Relaxed structures: amorphous Fe78Nb10Co6Si6

A learned potential made each cell by melting and quenching, and DFT then relaxed it at 0 K.

A cell of the glass, with its volume free (6 Co, 78 Fe, 10 Nb and 6 Si atoms), relaxed in r2SCAN:
100
Lattice="10.7783 0 0 0 10.7783 0 0 0 10.7783" pbc="T T T"
Nb 10.484 9.71 0.02
Fe 10.416 1.714 0.07
Nb 5.413 8.525 0.166
Fe 4.13 2.149 0.348
Fe 9.92 4.187 0.263
Fe 7.847 2.521 0.448
Fe 9.738 6.791 0.493
Si 7.353 6.792 0.678
Fe 1.266 5.562 0.947
Nb 6.193 0.579 0.975
Fe 5.264 5.904 1.022
Fe 7.815 9.114 1.084
Fe 2.454 0.907 1.325
Fe 3.342 4.473 1.283
Fe 3.12 7.358 1.448
Fe 8.765 0.499 1.574
Fe 1.066 3.193 1.682
Fe 1.601 9.523 1.82
Fe 5.59 3.549 1.866
Fe 7.938 4.73 1.971
Co 4.162 9.748 2.057
Fe 9.432 2.74 2.235
Fe 0.524 7.493 2.176
Fe 0.308 0.807 2.476
Fe 9.674 9.31 2.63
Fe 10.153 5.187 2.655
Fe 5.438 7.831 2.746
Fe 8.349 7.344 2.778
Fe 7.209 1.993 2.889
Fe 4.924 1.174 3.123
Si 4.002 5.742 3.106
Fe 7.142 9.943 3.323
Nb 3.096 2.916 3.376
Fe 1.691 5.335 3.418
Fe 6.321 5.563 3.49
Fe 2.79 0.106 3.57
Co 0.173 3.044 3.882
Nb 2.643 8.042 3.984
Fe 0.582 9.699 4.144
Co 10.742 7.168 4.345
Nb 9.092 0.808 4.386
Si 5.712 3.193 4.44
Fe 8.357 3.655 4.379
Fe 8.54 6.125 4.739
Fe 6.848 7.8 4.82
Fe 1.136 1.228 4.854
Nb 4.841 9.755 4.864
Fe 6.494 1.046 5.076
Fe 10.589 4.895 5.107
Fe 4.692 6.84 5.108
Co 9.125 8.717 5.11
Fe 3.919 4.54 5.33
Fe 3.806 1.558 5.674
Fe 1.721 3.423 5.742
Fe 6.448 5.144 5.805
Fe 1.972 6.093 5.782
Fe 2.305 10.145 5.813
Fe 7.313 9.793 6.149
Fe 10.136 2.454 6.342
Fe 0.787 8.363 6.257
Fe 10.558 10.599 6.347
Fe 7.385 2.758 6.489
Fe 3.225 8.114 6.592
Fe 8.713 4.731 6.706
Fe 10.02 6.763 6.768
Co 5.104 3.281 6.986
Fe 7.622 7.184 7.129
Si 5.516 8.268 7.055
Fe 1.71 1.228 7.221
Si 5.721 0.82 7.288
Fe 8.254 0.768 7.39
Co 0.182 4.713 7.364
Fe 4.532 6.038 7.465
Fe 3.692 10.36 7.714
Fe 9.238 9.263 7.823
Nb 2.698 4.353 7.879
Fe 6.772 4.661 8.103
Fe 1.833 6.873 8.069
Fe 1.455 9.516 8.354
Fe 3.736 2.05 8.492
Fe 10.428 0.64 8.587
Fe 0.72 2.831 8.628
Fe 6.603 9.688 8.636
Nb 8.934 3.007 8.808
Fe 3.864 8.194 8.936
Fe 8.82 5.854 8.985
Si 10.498 7.666 9
Fe 6.492 2.051 9.185
Fe 6.104 6.729 9.261
Fe 0.566 5.4 9.509
Fe 4.776 0.198 9.711
Fe 1.934 0.922 9.728
Fe 8.183 8.206 9.684
Nb 4.904 4.132 9.786
Fe 8.276 0.303 9.872
Fe 3.286 6.077 9.998
Fe 2.126 3.492 10.336
Fe 7.321 4.655 10.438
Fe 1.537 7.722 10.469
Fe 2.934 9.667 10.589

A cell of the glass, with its volume free (6 Co, 78 Fe, 10 Nb and 6 Si atoms), relaxed in r2SCAN:
100
Lattice="10.7856 0 0 0 10.7856 0 0 0 10.7856" pbc="T T T"
Fe 8.963 2.657 0.054
Fe 6.943 4.432 0.245
Fe 9.003 0.114 0.346
Fe 6.798 1.759 0.435
Fe 4.542 5.265 0.468
Fe 0.259 9.641 0.633
Fe 6.618 10.077 0.64
Fe 4.406 1.028 0.81
Fe 2.343 8.546 0.946
Fe 2.253 6.099 0.951
Fe 2.036 0.577 1.237
Fe 10.622 4.849 1.323
Fe 8.697 8.74 1.399
Nb 2.35 3.321 1.537
Co 4.453 7.413 1.543
Fe 10.561 1.914 1.646
Fe 8.488 6.337 1.552
Nb 5.203 3.317 2.211
Co 6.156 5.709 2.243
Si 0.373 7.587 2.178
Si 8.367 1.188 2.346
Fe 6.048 1.097 2.637
Nb 8.194 3.772 2.556
Nb 4.407 9.807 2.594
Fe 6.59 8.01 2.698
Fe 3.816 5.369 2.91
Fe 10.176 10.259 2.899
Fe 1.781 9.686 3.033
Fe 3.523 1.384 3.246
Co 1.398 5.536 3.181
Fe 2.788 7.538 3.283
Fe 1.174 1.324 3.482
Fe 9.907 5.82 3.524
Fe 10.713 3.495 3.637
Fe 8.983 8.037 3.562
Fe 7.502 10.118 3.568
Fe 7.595 6.174 3.986
Fe 2.226 3.528 4.226
Fe 9.58 1.336 4.545
Fe 6.02 4.46 4.467
Fe 0.541 7.862 4.49
Fe 7.106 2.195 4.589
Fe 5.127 6.704 4.569
Si 5.507 0.435 4.823
Fe 5.093 8.97 4.8
Fe 8.618 4.227 5.137
Co 2.914 5.724 5.133
Fe 3.235 10.596 5.141
Fe 0.905 10.197 5.167
Nb 4.389 2.75 5.346
Fe 9.469 9.529 5.271
Fe 7.181 8.282 5.446
Nb 0.392 5.462 5.745
Fe 1.749 1.567 5.801
Fe 9.143 6.934 5.88
Fe 7.692 0.03 5.992
Nb 2.937 8.176 6.07
Fe 10.64 2.971 6.213
Fe 6.857 5.964 6.294
Fe 8.392 2.253 6.699
Fe 2.402 3.822 6.741
Si 6.539 3.761 6.746
Fe 0.295 8.383 6.823
Fe 4.456 5.36 6.895
Fe 10.195 0.45 7.047
Fe 6.084 1.477 7.036
Fe 5.561 9.955 6.98
Fe 5.36 7.547 7.349
Fe 3.565 0.933 7.516
Fe 8.779 4.701 7.496
Fe 8.606 8.987 7.464
Fe 1.669 10.265 7.484
Fe 2.043 6.34 7.638
Fe 1.391 2.093 8.146
Fe 4.609 3.009 8.073
Fe 0.415 4.443 8.1
Fe 10.116 6.823 8.319
Fe 7.663 6.937 8.298
Co 3.789 9.179 8.357
Fe 9.74 2.627 8.592
Nb 7.985 0.45 8.818
Fe 5.901 5.147 8.87
Fe 7.163 2.946 8.981
Fe 10.514 9.527 8.962
Si 6.268 9.149 9.064
Fe 5.257 0.719 9.325
Nb 3.007 4.507 9.298
Fe 1.707 8.101 9.302
Fe 3.971 7.024 9.525
Fe 2.334 10.468 9.787
Fe 0.176 0.932 9.924
Si 0.826 5.755 9.906
Fe 8.504 8.663 9.873
Fe 2.903 1.943 9.968
Fe 9.182 5.031 9.955
Co 4.981 3.113 10.388
Fe 0.602 3.299 10.359
Fe 4.368 9.323 10.693
Nb 6.52 7.172 10.765
Fe 10.322 7.4 10.775

A cell of the glass, with its volume free (6 Co, 78 Fe, 10 Nb and 6 Si atoms), relaxed in r2SCAN:
100
Lattice="10.7845 0 0 0 10.7845 0 0 0 10.7845" pbc="T T T"
Fe 10.146 4.111 0.008
Fe 10.736 6.443 0.018
Nb 0.928 8.753 0.133
Fe 3.597 9.711 0.139
Fe 8.054 0.739 0.651
Fe 8.455 5.94 0.726
Fe 4.763 0.768 1.014
Fe 5.762 9.104 1.034
Fe 1.06 2.43 1.107
Si 10.423 0.079 1.163
Co 4.16 3.065 1.302
Nb 8.52 8.78 1.29
Fe 2.118 0.3 1.54
Fe 6.329 6.877 1.55
Fe 6.542 2.374 1.585
Co 4.234 5.418 1.701
Fe 1.953 6.696 1.938
Fe 9.44 2.075 2.064
Fe 0.189 4.936 2.05
Si 10.397 7.201 2.226
Fe 6.532 4.603 2.253
Fe 4.371 7.672 2.378
Si 2.467 8.951 2.415
Fe 6.675 0.035 2.467
Co 2.351 4.06 2.539
Fe 8.843 4.143 2.572
Co 0.272 9.367 2.79
Fe 8.174 6.43 3.023
Fe 4.326 10.163 3.139
Fe 0.441 0.869 3.276
Fe 2.785 1.84 3.3
Si 5.142 1.648 3.438
Fe 6.657 8.503 3.571
Fe 8.747 10.646 3.557
Fe 0.522 3.227 3.709
Fe 4.673 3.974 3.696
Fe 7.512 2.189 3.843
Fe 2.864 5.82 3.903
Fe 5.69 6.175 4.063
Fe 9.382 8.205 4.086
Fe 1.053 7.727 4.357
Fe 2.215 10.279 4.522
Co 7.733 4.495 4.609
Nb 10.29 5.523 4.574
Nb 3.655 7.958 4.824
Co 9.681 2.014 4.851
Fe 6.062 10.696 4.892
Fe 7.864 6.83 5.32
Nb 2.668 3.72 5.418
Fe 1.264 1.616 5.458
Fe 5.811 2.951 5.536
Nb 10.523 10.069 5.499
Fe 7.899 9.155 5.612
Fe 3.943 1.258 5.809
Fe 8.062 0.722 6.067
Fe 4.276 5.511 6.067
Fe 1.575 6.133 6.247
Fe 5.694 7.739 6.268
Fe 8.25 3.05 6.464
Fe 6.582 5.228 6.534
Si 1.702 8.54 6.56
Fe 4.026 9.7 6.593
Fe 0.347 3.703 6.699
Fe 10.075 7.605 6.657
Fe 9.087 5.343 6.852
Fe 1.962 0.035 7.098
Fe 6.318 10.024 7.24
Si 6.025 1.546 7.431
Fe 3.539 7.266 7.513
Nb 10.402 1.203 7.641
Fe 4.545 3.414 7.614
Fe 2.388 2.221 7.651
Fe 7.521 7.547 7.706
Fe 8.721 9.726 7.759
Fe 2.643 4.885 8.115
Fe 0.282 9.406 8.258
Fe 6.807 3.699 8.441
Fe 5.497 6.006 8.474
Fe 4.118 0.478 8.631
Fe 9.36 3.444 8.577
Fe 0.063 5.329 8.592
Fe 8.016 1.392 8.747
Fe 1.397 7.183 8.723
Fe 5.104 8.634 8.757
Fe 2.683 9.205 8.782
Fe 0.939 3.049 9.242
Fe 8.265 5.555 9.173
Fe 9.478 7.781 9.306
Fe 1.39 0.454 9.766
Fe 4.281 4.288 9.908
Fe 9.536 10.225 9.879
Nb 6.59 10.334 9.852
Fe 5.725 2.145 9.958
Fe 3.096 2.175 10.107
Fe 6.944 7.509 10.082
Fe 9.952 1.757 10.307
Nb 4.007 7.062 10.425
Fe 7.96 3.27 10.726
Nb 1.957 4.879 10.749
Fe 6.261 5.027 10.687

A cell of the glass, with its volume free (6 Co, 78 Fe, 10 Nb and 6 Si atoms), relaxed in r2SCAN:
100
Lattice="10.7682 0 0 0 10.7682 0 0 0 10.7682" pbc="T T T"
Fe 3.581 5.87 0.042
Fe 7.823 10.404 0.006
Fe 6.062 5.607 0.066
Si 1.282 6.54 0.201
Nb 8.572 2.096 0.547
Fe 10.75 0.494 0.605
Fe 8.307 4.788 0.596
Fe 2.926 8.183 0.696
Co 10.715 3.43 0.926
Fe 9.473 8.832 0.893
Nb 4.957 10.07 0.898
Fe 2.374 10.672 0.883
Co 6.387 3.237 1.07
Fe 4.168 2.11 1.297
Fe 2.22 4.187 1.288
Si 4.573 4.554 1.795
Co 8.08 6.953 1.868
Nb 5.191 7.33 1.929
Fe 0.863 8.393 1.962
Fe 7.233 9.137 2.145
Fe 1.808 1.906 2.179
Nb 10.412 5.998 2.165
Fe 6.466 0.839 2.297
Fe 8.924 0.048 2.37
Fe 6.802 5.132 2.526
Nb 2.651 6.324 2.58
Fe 10.323 1.966 2.82
Fe 8.986 3.935 2.838
Fe 2.939 9.282 2.94
Si 0.621 10.55 2.86
Fe 3.94 0.825 3.274
Fe 5.588 2.903 3.549
Fe 3.235 3.476 3.576
Fe 0.849 4.106 3.583
Fe 5.312 9.51 3.638
Nb 9.598 8.563 3.815
Fe 7.972 1.91 3.907
Fe 4.942 5.502 4.005
Fe 0.949 7 4.264
Nb 6.842 7.335 4.257
Fe 1.681 1.3 4.423
Fe 7.638 10.089 4.425
Fe 9.214 5.867 4.627
Fe 3.774 7.808 4.604
Fe 7.403 4.276 4.656
Fe 9.999 0.505 4.757
Fe 5.788 0.72 4.95
Fe 1.121 9.389 4.976
Fe 2.765 5.445 5.061
Fe 10.06 3.051 5.161
Fe 3.411 10.164 5.348
Si 3.885 1.94 5.546
Fe 1.958 3.249 5.852
Fe 4.629 4.26 5.943
Fe 0.511 5.279 5.907
Fe 5.167 6.842 6.136
Fe 6.395 2.732 6.186
Fe 10.448 7.568 6.236
Fe 7.923 0.843 6.285
Fe 5.929 9.434 6.293
Fe 8.034 7.774 6.401
Fe 2.195 7.188 6.494
Fe 9.541 9.764 6.536
Fe 1.326 0.783 6.692
Fe 6.911 5.366 6.67
Fe 8.492 3.478 7.027
Si 9.954 1.504 7.157
Si 9.274 5.727 7.158
Fe 3.633 0.308 7.527
Fe 4.022 8.489 7.521
Co 0.201 3.7 7.569
Fe 2.474 4.93 7.61
Nb 1.192 9.137 7.679
Co 5.985 0.996 7.795
Fe 4.444 2.842 7.859
Fe 6.427 7.74 8.183
Fe 7.648 9.935 8.229
Fe 2.18 2.554 8.31
Nb 4.757 5.686 8.363
Fe 0.413 6.4 8.425
Fe 9.259 8.126 8.614
Co 8.209 1.589 8.73
Fe 7.822 5.959 8.977
Fe 2.583 7.144 9.031
Nb 6.758 3.588 9.129
Fe 5.488 9.902 9.064
Fe 9.904 10.478 9.112
Fe 1.493 0.389 9.256
Fe 10.613 2.142 9.39
Fe 9.492 4.235 9.4
Fe 3.163 9.545 9.544
Fe 1.288 4.468 9.742
Fe 3.888 1.125 9.751
Fe 4.829 7.791 10.009
Fe 4.118 3.618 10.179
Fe 0.756 8.817 10.197
Fe 6.156 1.362 10.331
Fe 9.711 6.632 10.506
Fe 7.235 8.018 10.589
Fe 1.934 2.269 10.676
